Relaxed structures from a DFT study of these cases:
- bis(2,4-dimethylpentadienyl)ruthenium adsorbed on a full inhibitor layer of acetic acid (bound by AcOH + OH* → C2H3O2* + H2O; 3.4 per nm²) on amorphous SiO2 with 4.1 OH per nm²
- the reaction O-H* + Ru(dmpd)2 → O-Ru(dmpd)* + Hdmpd (Ru(dmpd)2 = bis(2,4-dimethylpentadienyl)ruthenium) at a full inhibitor layer of acetic acid (bound by AcOH + OH* → C2H3O2* + H2O; 3.4 per nm²) on amorphous SiO2 with 4.1 OH per nm²
- the reaction [C2H3O2]* + Ru(dmpd)2 → dmpd* + [C2H3O2]Ru(dmpd) (Ru(dmpd)2 = bis(2,4-dimethylpentadienyl)ruthenium) at a full inhibitor layer of acetic acid (bound by AcOH + OH* → C2H3O2* + H2O; 3.4 per nm²) on amorphous SiO2 with 4.1 OH per nm²
- bis(2,4-dimethylpentadienyl)ruthenium adsorbed on a full inhibitor layer of acetic acid (bound by AcOH + OH* → C2H3O2* + H2O; 3.4 per nm²), less one molecule per cell, on amorphous SiO2 with 4.1 OH per nm²
- the reaction O-H* + Ru(dmpd)2 → O-Ru(dmpd)* + Hdmpd (Ru(dmpd)2 = bis(2,4-dimethylpentadienyl)ruthenium) at a full inhibitor layer of acetic acid (bound by AcOH + OH* → C2H3O2* + H2O; 3.4 per nm²), less one molecule per cell, on amorphous SiO2 with 4.1 OH per nm²
- the reaction [C2H3O2]* + Ru(dmpd)2 → dmpd* + [C2H3O2]Ru(dmpd) (Ru(dmpd)2 = bis(2,4-dimethylpentadienyl)ruthenium) at a full inhibitor layer of acetic acid (bound by AcOH + OH* → C2H3O2* + H2O; 3.4 per nm²), less one molecule per cell, on amorphous SiO2 with 4.1 OH per nm²

They can include metastable forms and reference structures, such as a clean host or a free molecule. Learned potentials proposed many of the starting structures, and made any amorphous part.

A slab (C15H30O63Si29), relaxed in r2SCAN+rVV10 with the first 34 atoms held:
137
Lattice="12.0481 0 0 -0.1842 12.0409 0 0 0 30" pbc="T T F"
H 6.495 8.504 6
H 1.397 2.37 6.221
H 5.891 4.253 6.189
H 11.44 11.547 6.235
O 0.269 11.591 6.618
O 0.771 2.226 6.933
O 8.161 3.645 7.092
H 10.633 4.226 7.212
Si 6.606 3.958 7.436
Si 6.571 8.685 7.449
Si 0.771 0.764 7.654
O 7.192 10.182 7.744
H 2.94 4.14 7.884
Si 9.444 3.98 8.027
O 5.941 2.668 8.148
O 7.549 7.546 8.092
O 5.076 8.57 8.086
O 2.237 0.405 8.21
O 6.488 5.182 8.481
O 9.145 0.083 8.704
O 11.695 0.874 8.784
O 9.067 5.368 8.81
O 3.884 10.753 8.875
O 9.703 2.679 8.951
Si 7.654 6.183 8.968
Si 7.948 10.878 9.001
Si 3.326 0.06 9.346
Si 10.2 1.178 9.301
Si 4.285 9.267 9.312
O 8.806 9.659 9.647
O 2.968 8.441 9.835
O 6.863 11.426 10.101
O 5.329 9.28 10.562
O 2.308 11.819 10.685
Si 3.002 4.297 9.327
O 2.995 5.891 9.472
O 4.472 1.164 9.661
Si 5.351 2.521 9.656
O 4.372 3.75 9.987
O 1.794 3.574 10.132
O 7.309 6.458 10.518
Si 2.843 7.024 10.582
O 6.535 2.647 10.77
O 10.333 1.105 10.909
Si 9.2 9.476 11.214
O 1.408 6.789 11.303
O 10.687 10.003 11.476
O 11.743 3.281 11.566
O 4.134 7.034 11.581
Si 1.317 3.311 11.661
O 9.008 7.968 11.736
Si 7.109 11.486 11.71
O 9.042 3.183 11.763
Si 10.458 2.38 11.917
Si 4.976 8.396 11.923
Si 7.596 2.471 11.972
Si 7.673 7.071 11.962
Si 2.005 0.292 12.134
O 7.896 0.887 12.081
O 8.2 10.382 12.092
O 1.972 1.923 12.213
O 0.312 11.822 12.301
O 6.413 7.952 12.523
O 1.747 4.574 12.61
O 5.88 11.25 12.744
Si 1.214 6.106 12.775
Si 11.421 10.621 12.772
O 4.002 9.24 12.896
O 7.998 5.92 13.03
O 2.768 11.598 13.222
O 0.224 9.377 13.35
O 10.724 1.849 13.419
O 11.747 6.078 13.386
O 7.065 2.868 13.461
O 1.95 7.229 13.706
O 10.349 11.265 13.838
Si 3.354 10.281 13.958
Si 1.146 8.496 14.345
Si 10.235 0.71 14.433
Si 5.89 11.363 14.38
Si 8.486 5.78 14.576
O 9.142 4.295 14.688
O 6.135 0.863 14.804
O 8.704 1.062 14.811
Si 7.336 1.929 14.76
Si 11.271 6.537 14.878
O 9.698 6.868 14.853
O 2.265 9.516 14.895
O 7.178 10.483 14.931
O 4.531 10.744 14.956
H 6.359 6.792 15.129
O 1.007 0.343 15.208
O 0.089 7.825 15.394
O 1.542 4.918 15.497
H 9.421 3.97 15.561
H 6.482 5.163 15.687
C 7.028 6.117 15.679
O 10.971 0.766 15.92
O 11.452 5.34 16.02
H 8.689 8.743 16
H 9.657 10.192 15.993
C 0.213 0.405 16.112
H 4.418 5.96 16.086
O 7.133 2.78 16.154
C 0.579 4.684 16.184
H 3.094 7.221 16.233
C 7.585 10.548 16.226
C 4.101 6.914 16.482
C 8.797 9.717 16.471
O 7.016 11.226 17.046
O 9.137 3.02 17.134
C 7.188 6.632 17.089
C 7.934 2.908 17.225
H 11.654 3.087 17.196
H 1.407 3.063 17.27
C 0.514 3.682 17.287
H 9.31 6.937 17.317
C 4.866 7.671 17.283
C 0.503 0.069 17.54
H 3.322 9.155 17.512
H 8.971 9.619 17.539
H 4.967 9.8 17.609
H 1.577 0.026 17.7
C 6.216 7.316 17.723
H 8.785 5.341 17.776
C 8.491 6.394 17.796
H -0.113 11.128 17.75
C 4.331 8.95 17.869
H 0.026 0.781 18.212
H 0.452 4.213 18.241
H 6.384 3.701 18.432
C 7.165 2.941 18.501
H 6.67 1.976 18.632
H 6.471 7.702 18.71
H 8.437 6.712 18.838
H 4.313 8.888 18.962
H 7.827 3.147 19.337

A molecule (C9H14O2Ru), relaxed in r2SCAN+rVV10:
26
C9H14O2Ru
C 0.436 -1.381 -4.091
C 0.377 -1.364 -2.584
O 0.127 -0.144 -2.104
O 0.538 -2.347 -1.896
H 0.663 -2.381 -4.448
H 1.192 -0.676 -4.439
H -0.52 -1.047 -4.498
Ru -0.055 0.36 -0.235
C 1.426 -0.564 0.839
C 1.093 0.663 1.516
C 2.127 1.74 1.695
C -0.254 0.96 1.863
C -1.396 0.251 1.4
C -2.733 0.935 1.468
C -1.252 -1.007 0.712
H 2.4 -0.572 0.353
H 1.142 -1.538 1.221
H 2.838 1.73 0.867
H 2.699 1.558 2.609
H 1.682 2.733 1.763
H -0.437 1.961 2.242
H -3.299 0.561 2.326
H -3.323 0.713 0.577
H -2.64 2.017 1.567
H -0.708 -1.844 1.134
H -2.125 -1.32 0.141

A molecule (C9H14O2Ru), relaxed in r2SCAN+rVV10:
26
C9H14O2Ru
C 1.134 -0.138 -3.979
C 0.806 -0.082 -2.525
O -0.353 0.23 -2.12
O 1.69 -0.38 -1.653
H 2.166 0.163 -4.146
H 0.447 0.483 -4.549
H 1.03 -1.171 -4.318
Ru 0.328 -0.025 -0.082
C 1.367 -0.847 1.562
C 0.66 0.318 1.966
C 1.403 1.531 2.46
C -0.747 0.482 1.71
C -1.538 -0.331 0.86
C -2.845 0.207 0.353
C -0.989 -1.548 0.317
H 2.45 -0.754 1.567
H 1.019 -1.848 1.781
H 2.435 1.517 2.11
H 1.43 1.533 3.554
H 0.934 2.462 2.135
H -1.156 1.462 1.939
H -3.679 -0.299 0.849
H -2.937 0.019 -0.718
H -2.942 1.279 0.525
H -0.601 -2.333 0.959
H -1.511 -1.932 -0.558

A slab (C10H22O65Si29), relaxed in r2SCAN+rVV10 with the first 34 atoms held:
126
Lattice="12.0481 0 0 -0.1842 12.0409 0 0 0 27.5" pbc="T T F"
H 6.495 8.504 6
H 1.397 2.37 6.221
H 5.891 4.253 6.189
H 11.44 11.547 6.235
O 0.269 11.591 6.618
O 0.771 2.226 6.933
O 8.161 3.645 7.092
H 10.633 4.226 7.212
Si 6.606 3.958 7.436
Si 6.571 8.685 7.449
Si 0.771 0.764 7.654
O 7.192 10.182 7.743
H 2.94 4.14 7.884
Si 9.444 3.98 8.027
O 5.941 2.668 8.148
O 7.549 7.546 8.092
O 5.076 8.57 8.086
O 2.237 0.405 8.21
O 6.488 5.182 8.481
O 9.145 0.083 8.704
O 11.695 0.874 8.784
O 9.067 5.368 8.81
O 3.884 10.753 8.875
O 9.703 2.679 8.951
Si 7.654 6.183 8.968
Si 7.948 10.878 9
Si 3.326 0.06 9.347
Si 10.2 1.178 9.301
Si 4.285 9.267 9.312
O 8.806 9.659 9.647
O 2.968 8.441 9.835
O 6.863 11.426 10.101
O 5.329 9.28 10.562
O 2.308 11.819 10.685
Si 3.006 4.298 9.33
O 2.999 5.893 9.469
O 4.472 1.164 9.66
Si 5.355 2.519 9.659
O 4.376 3.749 9.986
O 1.798 3.583 10.143
O 7.302 6.464 10.514
Si 2.845 7.023 10.582
O 6.542 2.636 10.769
O 10.339 1.106 10.909
Si 9.202 9.481 11.213
O 1.412 6.782 11.308
O 10.687 10.006 11.488
O 11.745 3.277 11.573
O 4.135 7.035 11.58
Si 1.319 3.312 11.67
O 9.012 7.97 11.725
Si 7.11 11.487 11.71
O 9.045 3.183 11.769
Si 10.458 2.376 11.921
Si 7.674 7.081 11.949
Si 4.977 8.394 11.921
Si 7.599 2.463 11.977
Si 2.003 0.291 12.134
O 7.918 0.88 12.072
O 8.191 10.374 12.093
O 1.973 1.921 12.215
O 0.311 11.823 12.309
O 6.414 7.95 12.527
O 1.74 4.57 12.628
O 5.878 11.266 12.742
Si 1.217 6.105 12.783
Si 11.418 10.625 12.786
O 4.009 9.238 12.901
O 8.028 5.929 13.008
O 2.763 11.593 13.224
O 10.717 1.85 13.428
O 11.75 6.08 13.4
O 0.22 9.384 13.375
O 7.066 2.845 13.46
O 1.951 7.232 13.711
O 10.336 11.269 13.843
Si 3.353 10.28 13.959
Si 10.218 0.713 14.44
Si 1.146 8.494 14.36
Si 5.887 11.374 14.378
Si 8.481 5.82 14.547
O 5.628 5.118 14.706
O 6.125 0.865 14.821
O 8.691 1.071 14.825
Si 7.318 1.945 14.781
O 8.996 4.321 14.803
Si 11.278 6.529 14.898
O 9.705 6.855 14.878
O 2.278 9.504 14.904
O 7.169 10.473 14.916
O 4.534 10.737 14.954
O 0.974 0.275 15.236
C 5.956 6.09 15.326
O 0.091 7.82 15.41
O 7.277 6.411 15.524
H 5.198 8.065 15.481
O 1.577 4.987 15.581
H 9.239 4.036 15.711
H 9.501 9.744 15.672
H 4.006 6.775 15.809
O 10.948 0.77 15.932
C 5.037 7.09 15.948
O 11.452 5.315 16.017
C 0.18 0.379 16.136
O 7.158 2.747 16.205
C 0.593 4.697 16.215
C 7.591 10.518 16.206
H 8.406 8.578 16.369
C 8.748 9.612 16.449
H 5.267 7.209 17.009
O 7.053 11.215 17.033
H 11.673 3.048 17.142
O 9.106 3.208 17.212
C 7.972 2.78 17.274
H 1.423 3.065 17.286
C 0.514 3.661 17.285
H 9.16 9.793 17.438
C 0.458 0.067 17.571
H 1.53 0.049 17.746
H -0.136 11.116 17.782
H 12.004 0.773 18.23
H 0.398 4.161 18.25
H 7.173 1.186 18.377
C 7.329 2.26 18.511
H 6.345 2.711 18.634
H 7.958 2.448 19.377

A slab (C22H42O64RuSi29), relaxed in r2SCAN+rVV10 with the first 34 atoms held:
158
Lattice="12.0481 0 0 -0.1842 12.0409 0 0 0 30" pbc="T T F"
H 6.495 8.504 6
H 1.397 2.37 6.221
H 5.891 4.253 6.189
H 11.44 11.547 6.236
O 0.269 11.591 6.618
O 0.771 2.226 6.933
O 8.161 3.645 7.092
H 10.633 4.226 7.212
Si 6.606 3.958 7.436
Si 6.571 8.685 7.449
Si 0.771 0.764 7.654
O 7.192 10.182 7.744
H 2.94 4.14 7.884
Si 9.444 3.98 8.027
O 5.941 2.668 8.148
O 7.549 7.546 8.092
O 5.076 8.57 8.086
O 2.237 0.405 8.21
O 6.488 5.182 8.481
O 9.145 0.083 8.704
O 11.695 0.874 8.784
O 9.067 5.368 8.81
O 3.884 10.753 8.875
O 9.703 2.679 8.951
Si 7.654 6.183 8.968
Si 7.948 10.878 9.001
Si 3.326 0.06 9.346
Si 10.2 1.178 9.301
Si 4.285 9.267 9.312
O 8.806 9.659 9.647
O 2.968 8.441 9.835
O 6.863 11.426 10.101
O 5.329 9.28 10.562
O 2.308 11.819 10.685
Si 2.997 4.298 9.327
O 2.999 5.893 9.466
O 4.471 1.164 9.662
Si 5.35 2.523 9.656
O 4.365 3.748 9.987
O 1.786 3.58 10.132
O 7.314 6.462 10.522
Si 2.843 7.022 10.58
O 6.535 2.662 10.762
O 10.338 1.102 10.906
Si 9.204 9.487 11.218
O 1.412 6.779 11.303
O 10.686 10.023 11.496
O 11.74 3.276 11.576
O 4.138 7.032 11.578
Si 1.311 3.314 11.663
O 9.01 7.975 11.742
Si 7.111 11.491 11.709
O 9.044 3.182 11.761
Si 10.455 2.367 11.929
Si 4.971 8.401 11.914
Si 7.595 2.473 11.965
Si 7.671 7.087 11.961
Si 2.008 0.294 12.134
O 7.897 0.893 12.053
O 8.198 10.386 12.095
O 1.975 1.924 12.208
O 0.327 11.819 12.362
O 6.408 7.963 12.521
O 1.758 4.569 12.613
O 5.886 11.26 12.748
Si 1.224 6.102 12.782
Si 11.416 10.616 12.811
O 3.986 9.25 12.871
O 7.97 5.937 13.045
O 2.762 11.623 13.252
O 10.722 1.817 13.414
O 7.04 2.862 13.447
O 11.758 6.071 13.388
O 0.222 9.359 13.357
O 1.966 7.232 13.7
Si 3.356 10.282 13.949
O 10.379 11.259 13.897
H 5.609 4.76 14.102
H 5.177 6.455 14.211
Si 1.147 8.482 14.355
Si 5.901 11.375 14.385
Si 10.238 0.711 14.485
Si 8.549 5.712 14.533
O 9.19 4.231 14.584
O 8.665 1.038 14.74
O 6.097 0.88 14.809
Si 7.322 1.926 14.755
C 5.212 5.522 14.776
Si 11.297 6.5 14.899
O 9.715 6.802 14.874
O 2.267 9.519 14.884
O 4.546 10.719 14.938
O 7.161 10.482 14.96
H 4.21 5.259 15.107
H 9.5 3.895 15.443
O 0.098 7.8 15.399
O 1.61 5.006 15.51
O 7.425 5.96 15.689
O 11.012 0.838 15.897
H 9.421 9.56 15.872
O 11.496 5.286 16.011
C 6.103 5.706 15.96
O 7.18 2.817 16.132
H 3.507 0.186 16.22
C 0.668 4.719 16.21
H 2.773 1.787 16.256
C 7.596 10.575 16.252
H 1.751 0.366 16.45
H 10.584 1.446 16.516
H 8.129 8.535 16.468
C 8.591 9.519 16.58
C 2.731 0.782 16.694
H 0.483 2.739 16.877
O 9.246 2.906 17.002
O 7.193 11.43 17
O 5.748 5.689 17.104
H 4.654 9.465 17.105
H 0.299 10.457 17.088
C 8.039 2.94 17.165
C 0.682 3.722 17.314
H 2.314 9.297 17.302
H 8.949 9.652 17.597
H 1.671 3.681 17.764
H 5.041 0.596 17.953
H 5.05 8.017 18.05
H 11.408 9.27 17.998
H 11.962 3.928 18.055
C 4.819 9.085 18.114
C -0.014 10.163 18.092
C 2.923 0.861 18.183
H 6.85 4.145 18.399
C 2.335 9.379 18.385
C 7.356 3.176 18.458
H 5.692 9.585 18.536
H 11.411 10.957 18.506
H 0.833 0.842 18.583
H 6.579 2.425 18.608
C 4.256 0.752 18.692
C 3.62 9.289 18.999
C 1.146 9.852 19.001
C 1.804 0.965 19.058
H 8.075 3.17 19.271
H 6.366 11.778 19.457
Ru 2.76 11.22 19.578
H 1.794 1.656 19.888
C 4.613 0.529 20.049
C 6.036 0.13 20.336
C 3.772 9.461 20.401
C 1.061 10.159 20.4
H 6.59 1.005 20.692
H 4.797 9.554 20.75
H 0.179 10.726 20.684
C 3.65 0.533 21.113
H 3.124 8.957 21.101
H 5.893 11.432 21.136
H 1.367 9.447 21.151
H 2.973 1.362 21.252
H 4.014 0.12 22.049

A slab (C22H42O64RuSi29), relaxed in r2SCAN+rVV10 with the first 34 atoms held:
158
Lattice="12.0481 0 0 -0.1842 12.0409 0 0 0 30" pbc="T T F"
H 6.495 8.504 6
H 1.397 2.37 6.221
H 5.891 4.253 6.189
H 11.44 11.547 6.236
O 0.269 11.591 6.618
O 0.771 2.226 6.933
O 8.161 3.645 7.092
H 10.633 4.226 7.212
Si 6.606 3.958 7.436
Si 6.571 8.685 7.449
Si 0.771 0.764 7.654
O 7.192 10.182 7.744
H 2.94 4.14 7.884
Si 9.444 3.98 8.027
O 5.941 2.668 8.148
O 7.549 7.546 8.092
O 5.076 8.57 8.086
O 2.237 0.405 8.21
O 6.488 5.182 8.481
O 9.145 0.083 8.704
O 11.695 0.874 8.784
O 9.067 5.368 8.81
O 3.884 10.753 8.875
O 9.703 2.679 8.951
Si 7.654 6.183 8.968
Si 7.948 10.878 9.001
Si 3.326 0.06 9.346
Si 10.2 1.178 9.301
Si 4.285 9.267 9.312
O 8.806 9.659 9.647
O 2.968 8.441 9.835
O 6.863 11.426 10.101
O 5.329 9.28 10.562
O 2.308 11.819 10.685
Si 3.009 4.297 9.329
O 3.011 5.894 9.462
O 4.468 1.165 9.658
Si 5.357 2.516 9.659
O 4.377 3.748 9.988
O 1.8 3.6 10.154
O 7.307 6.462 10.519
Si 2.855 7.022 10.573
O 6.528 2.632 10.78
O 10.341 1.1 10.902
Si 9.2 9.478 11.217
O 1.411 6.791 11.285
O 11.727 3.289 11.546
O 10.679 10.017 11.501
O 4.138 7.031 11.581
O 9.031 3.177 11.74
Si 1.294 3.31 11.669
O 9.016 7.962 11.732
Si 7.105 11.478 11.715
Si 10.447 2.373 11.914
Si 4.976 8.401 11.917
Si 7.6 2.446 11.978
Si 7.674 7.082 11.958
Si 1.999 0.285 12.135
O 7.919 0.868 12.065
O 8.179 10.357 12.093
O 1.954 1.92 12.213
O 0.322 11.801 12.361
O 6.409 7.954 12.522
O 1.71 4.57 12.648
Si 1.179 6.113 12.742
O 5.877 11.257 12.749
Si 11.4 10.611 12.82
O 3.983 9.237 12.875
O 7.981 5.929 13.033
O 2.753 11.609 13.249
O 10.728 1.835 13.392
O 11.719 6.104 13.356
O 0.202 9.338 13.36
O 7.07 2.822 13.467
O 1.934 7.174 13.735
H 5.755 4.735 13.918
O 10.361 11.261 13.894
Si 3.358 10.277 13.953
H 5.05 6.33 14.149
Si 1.127 8.469 14.359
Si 5.913 11.348 14.396
Si 10.313 0.733 14.497
Si 8.541 5.673 14.525
O 9.191 4.206 14.561
C 5.241 5.371 14.637
O 6.167 0.844 14.83
O 8.749 1.055 14.823
Si 7.378 1.906 14.792
H 4.293 4.925 14.925
Si 11.278 6.48 14.892
O 9.698 6.766 14.907
O 2.265 9.488 14.871
O 7.168 10.426 14.922
O 4.537 10.726 14.941
H 9.445 3.855 15.448
O 0.086 7.775 15.408
O 7.383 5.916 15.656
O 11.243 0.842 15.798
H 3.606 1.102 15.811
H 9.43 9.523 15.767
O 11.551 5.203 15.874
C 6.065 5.612 15.863
H 2.126 5.837 15.92
H 11.489 1.726 16.123
O 7.189 2.813 16.145
H 2.047 0.358 16.232
C 7.586 10.471 16.232
C 0.536 4.478 16.37
H 8.193 8.455 16.403
O 0.412 3.288 16.501
C 8.632 9.449 16.506
C 2.899 0.917 16.627
C 1.748 5.256 16.764
H 2.53 1.885 16.967
O 9.23 3.197 16.997
O 5.638 5.603 16.982
O 7.123 11.257 17.014
H 2.525 4.59 17.13
H 2.666 10.346 17.051
C 8.042 3.031 17.178
H 1.481 5.975 17.542
H 9.021 9.577 17.511
C 3.589 0.189 17.749
H 11.689 11.213 17.652
C 3.263 10.811 17.827
H 2.168 8.479 18.269
H -0.004 9.653 18.432
C 7.353 3.073 18.488
H 6.589 3.852 18.453
H 3.825 7.916 18.54
H 6.837 2.124 18.647
C 11.66 10.662 18.593
H 4.22 1.984 18.709
C 4.304 0.9 18.753
H 0.243 1.221 18.759
H 1.596 3.064 18.849
C 3.042 8.582 18.918
C 3.564 9.995 18.948
H 10.612 10.565 18.896
H 5.266 0.546 19.094
H 8.066 3.267 19.283
C 0.705 0.732 19.614
C 0.38 11.353 19.688
Ru 2.508 11.778 19.674
C 1.833 2.937 19.906
H 2.78 8.238 19.919
H 2.862 3.251 20.084
C 4.199 10.493 20.132
H 5.128 11.041 20.078
C 1.615 1.521 20.369
H 1.187 3.609 20.481
H 0.973 9.532 20.62
C 0.992 10.612 20.738
H 4.146 9.827 20.987
C 2.423 0.99 21.426
H 3.23 1.643 21.747
H 0.908 10.932 21.767
H 1.99 0.423 22.235

A slab (C22H42O64RuSi29), relaxed in r2SCAN+rVV10 with the first 34 atoms held:
158
Lattice="12.0481 0 0 -0.1842 12.0409 0 0 0 30" pbc="T T F"
H 6.495 8.504 6
H 1.397 2.37 6.221
H 5.891 4.253 6.189
H 11.44 11.547 6.236
O 0.269 11.591 6.618
O 0.771 2.226 6.933
O 8.161 3.645 7.092
H 10.633 4.226 7.212
Si 6.606 3.958 7.436
Si 6.571 8.685 7.449
Si 0.771 0.764 7.654
O 7.192 10.182 7.744
H 2.94 4.14 7.884
Si 9.444 3.98 8.027
O 5.941 2.668 8.148
O 7.549 7.546 8.092
O 5.076 8.57 8.086
O 2.237 0.405 8.21
O 6.488 5.182 8.481
O 9.145 0.083 8.704
O 11.695 0.874 8.784
O 9.067 5.368 8.81
O 3.884 10.753 8.875
O 9.703 2.679 8.951
Si 7.654 6.183 8.968
Si 7.948 10.878 9.001
Si 3.326 0.06 9.346
Si 10.2 1.178 9.301
Si 4.285 9.267 9.312
O 8.806 9.659 9.647
O 2.968 8.441 9.835
O 6.863 11.426 10.101
O 5.329 9.28 10.562
O 2.308 11.819 10.685
Si 2.996 4.3 9.328
O 2.993 5.895 9.468
O 4.471 1.165 9.665
Si 5.35 2.526 9.658
O 4.365 3.75 9.984
O 1.787 3.585 10.139
O 7.309 6.473 10.512
Si 2.844 7.024 10.584
O 6.532 2.671 10.77
O 10.332 1.098 10.906
Si 9.211 9.494 11.213
O 1.412 6.779 11.31
O 10.697 10.025 11.48
O 11.739 3.268 11.574
O 4.138 7.034 11.579
Si 1.309 3.313 11.667
O 9.019 7.984 11.733
Si 7.112 11.494 11.71
O 9.045 3.181 11.77
Si 10.453 2.361 11.929
Si 7.687 7.086 11.947
Si 4.984 8.391 11.92
Si 7.591 2.483 11.975
Si 2.012 0.296 12.133
O 7.885 0.9 12.055
O 8.209 10.397 12.094
O 1.98 1.925 12.212
O 0.328 11.827 12.36
O 6.422 7.948 12.521
O 1.739 4.567 12.628
Si 1.214 6.103 12.786
Si 11.425 10.615 12.796
O 5.893 11.256 12.757
O 4.004 9.247 12.883
O 8.056 5.911 12.978
O 0.239 9.362 13.34
O 2.761 11.616 13.252
O 10.723 1.813 13.416
O 11.746 6.078 13.399
O 7.055 2.872 13.464
O 1.958 7.226 13.71
O 10.382 11.245 13.882
Si 3.361 10.278 13.951
Si 1.146 8.484 14.352
Si 5.896 11.385 14.39
Si 10.244 0.695 14.475
Si 8.54 5.723 14.499
O 8.67 1.013 14.731
O 9.145 4.241 14.667
O 6.101 0.889 14.811
Si 7.339 1.924 14.758
Si 11.279 6.515 14.905
O 9.692 6.813 14.888
O 2.27 9.515 14.89
O 4.54 10.734 14.949
O 7.153 10.494 14.984
O 7.154 6.026 15.357
O 0.082 7.818 15.394
H 9.484 3.966 15.537
O 1.612 5.048 15.594
O 11.025 0.793 15.886
H 9.515 9.742 15.943
O 11.478 5.309 16.023
O 7.244 2.755 16.181
H 2.562 1.731 16.252
C 0.652 4.768 16.27
H 8.266 8.578 16.317
C 7.605 10.599 16.264
H 1.724 0.191 16.379
H 3.504 0.244 16.387
H 10.616 1.418 16.502
C 8.637 9.571 16.572
C 2.598 0.744 16.729
H 5.054 4.985 16.675
C 7.01 5.776 16.676
H 5.101 6.733 16.696
H 0.341 2.825 17.011
O 9.333 2.771 17.005
H 0.243 10.277 17.04
O 7.2 11.445 17.023
C 5.581 5.843 17.102
C 8.134 2.723 17.198
H 4.665 9.807 17.331
C 0.639 3.802 17.402
O 7.953 5.506 17.381
H 2.373 9.366 17.382
H 8.914 9.622 17.621
H 1.638 3.698 17.816
H 11.445 8.971 17.873
C -0.096 9.93 18.018
C 2.568 0.89 18.226
H 11.964 4.089 18.163
H 5.505 5.822 18.186
H 0.459 0.633 18.344
H 4.712 0.893 18.296
H 5.262 8.499 18.373
C 4.827 9.504 18.366
H 11.216 10.638 18.399
C 7.494 2.596 18.53
C 2.311 9.437 18.465
H 7.216 1.545 18.645
H 6.582 3.188 18.58
H 5.567 10.171 18.807
C 1.334 0.88 18.941
C 3.819 0.964 18.916
C 1.03 9.746 18.999
C 3.553 9.515 19.168
H 8.192 2.88 19.312
H 1.133 1.592 19.728
Ru 2.42 11.302 19.67
H 6.048 0.1 20.056
C 4.01 0.814 20.317
C 0.811 10.037 20.384
C 3.587 9.685 20.58
H -0.153 10.485 20.605
C 5.417 0.587 20.803
H 4.565 9.907 20.999
H 5.872 1.55 21.057
C 2.922 0.72 21.244
H 2.967 9.085 21.23
H 1.162 9.377 21.163
H 2.127 1.45 21.256
H 5.236 12.024 21.71
H 3.201 0.376 22.236

A slab (C8H20O64Si29), relaxed in r2SCAN+rVV10 with the first 34 atoms held:
121
Lattice="12.0481 0 0 -0.1842 12.0409 0 0 0 27.5" pbc="T T F"
H 6.495 8.504 6
H 1.397 2.37 6.221
H 5.891 4.253 6.189
H 11.44 11.547 6.235
O 0.269 11.591 6.618
O 0.771 2.226 6.933
O 8.161 3.645 7.092
H 10.633 4.226 7.212
Si 6.606 3.958 7.436
Si 6.571 8.685 7.449
Si 0.771 0.764 7.654
O 7.192 10.182 7.743
H 2.94 4.14 7.884
Si 9.444 3.98 8.027
O 5.941 2.668 8.148
O 7.549 7.546 8.092
O 5.076 8.57 8.086
O 2.237 0.405 8.21
O 6.488 5.182 8.481
O 9.145 0.083 8.704
O 11.695 0.874 8.784
O 9.067 5.368 8.81
O 3.884 10.753 8.875
O 9.703 2.679 8.951
Si 7.654 6.183 8.968
Si 7.948 10.878 9
Si 3.326 0.06 9.347
Si 10.2 1.178 9.301
Si 4.285 9.267 9.312
O 8.806 9.659 9.647
O 2.968 8.441 9.835
O 6.863 11.426 10.101
O 5.329 9.28 10.562
O 2.308 11.819 10.685
Si 3.01 4.295 9.326
O 3.029 5.892 9.45
O 4.47 1.161 9.657
Si 5.353 2.515 9.655
O 4.374 3.742 9.99
O 1.796 3.601 10.145
O 7.313 6.453 10.524
Si 2.861 7.018 10.561
O 6.532 2.63 10.766
O 10.322 1.095 10.905
O 1.409 6.792 11.246
Si 9.198 9.479 11.22
O 11.718 3.278 11.524
O 10.673 10.019 11.52
O 4.138 7.028 11.577
O 9.021 3.179 11.745
Si 1.285 3.311 11.659
O 9.009 7.965 11.737
Si 7.099 11.476 11.713
Si 10.438 2.374 11.909
Si 4.972 8.399 11.916
Si 7.587 2.452 11.974
Si 7.672 7.077 11.964
Si 1.991 0.285 12.135
O 7.892 0.871 12.089
O 8.178 10.363 12.093
O 1.949 1.921 12.206
O 0.308 11.814 12.359
O 6.404 7.947 12.524
O 1.682 4.581 12.626
Si 1.159 6.126 12.704
O 5.861 11.229 12.732
Si 11.383 10.633 12.839
O 3.977 9.231 12.879
O 7.986 5.932 13.052
O 11.675 6.167 13.257
O 2.732 11.595 13.254
O 10.711 1.861 13.397
O 0.179 9.372 13.41
O 7.036 2.85 13.45
O 1.908 7.183 13.7
O 10.334 11.302 13.896
Si 3.341 10.263 13.96
H 5.605 4.755 14.108
H 5.09 6.424 14.282
Si 1.116 8.464 14.366
Si 5.893 11.338 14.373
Si 10.29 0.772 14.51
Si 8.51 5.697 14.56
O 9.091 4.203 14.689
O 6.145 0.837 14.78
Si 7.329 1.925 14.768
C 5.186 5.475 14.813
Si 11.294 6.453 14.823
O 8.728 1.123 14.854
O 9.716 6.737 14.933
O 2.264 9.469 14.887
O 7.166 10.441 14.912
O 4.526 10.72 14.943
H 4.209 5.142 15.154
O 0.079 7.738 15.399
H 9.206 3.878 15.617
O 11.774 5.09 15.597
O 7.374 6.042 15.68
H 9.462 9.63 15.727
O 11.21 0.861 15.816
C 6.094 5.653 15.985
O 7.039 2.811 16.119
H 11.427 1.722 16.212
C 7.589 10.515 16.213
H 8.29 8.535 16.437
C 8.689 9.551 16.492
C 11.665 4.546 16.835
O 11.904 3.378 16.989
O 7.09 11.277 16.999
O 5.785 5.527 17.135
C 7.767 3.001 17.238
O 8.924 3.368 17.184
H 9.1 9.735 17.481
H 10.237 5.855 17.697
C 11.246 5.492 17.913
H 11.911 6.357 17.935
H 6.67 1.706 18.478
C 7.003 2.746 18.482
H 6.115 3.381 18.477
H 11.243 4.983 18.871
H 7.618 2.951 19.352
